Relaxed surfaces of Ba2SiO4 (Pnma)

Miller indices refer to the conventional cell with roughly a = 7.5 Å, b = 5.8 Å, c = 10.2 Å. A slab's termination, or an adsorbate's site, needn't be the most stable one. Unless it was free, the lattice is the bulk crystal's, which may come from another functional.

A (001) slab (16 Ba, 32 O and 8 Si atoms), relaxed in r2SCAN with the first 30 atoms held:
56
Lattice="5.8034 0 0 0 7.5233 0 0 0 35.1764" pbc="T T F"
Ba 1.451 7.458 11.887
Ba 1.451 3.696 13.03
O 3.012 1.451 13.485
O 5.693 1.451 13.485
Si 4.353 2.046 14.208
O 4.353 3.674 14.162
Ba 4.353 6.31 14.156
O 1.451 6.063 14.297
O 4.353 1.46 15.75
Si 1.451 5.478 15.838
Ba 1.451 1.213 15.89
O 1.451 3.849 15.885
O 0.11 6.072 16.561
O 2.792 6.072 16.561
Ba 4.353 3.827 17.017
Ba 4.353 0.065 18.16
O 0.11 2.31 18.615
O 2.792 2.31 18.615
O 1.451 0.087 19.292
Si 1.451 1.716 19.338
Ba 1.451 4.975 19.286
O 4.353 5.222 19.426
O 1.451 2.301 20.88
Ba 4.353 2.549 21.02
Si 4.353 5.807 20.968
O 4.353 7.436 21.015
O 3.012 5.213 21.691
O 5.693 5.213 21.691
Ba 1.451 7.458 22.147
Ba 1.451 3.696 23.29
Ba 4.353 0.345 8.021
O 0.092 2.323 8.49
O 2.81 2.323 8.49
O 1.451 0.045 8.975
O 4.353 5.474 9.046
Si 1.451 1.683 9.111
Ba 1.451 4.835 9.086
Si 4.353 5.887 10.627
O 1.451 2.234 10.686
Ba 4.353 2.639 10.778
O 4.353 7.514 10.778
O 3.024 5.226 11.341
O 5.681 5.226 11.341
O 3.024 1.464 23.835
O 5.681 1.464 23.835
O 4.353 3.752 24.399
Ba 4.353 6.4 24.398
Si 4.353 2.125 24.549
O 1.451 5.996 24.49
Ba 1.451 1.074 26.09
O 4.353 1.712 26.131
Si 1.451 5.445 26.065
O 1.451 3.807 26.202
O 0.092 6.085 26.687
O 2.81 6.085 26.687
Ba 4.353 4.106 27.155
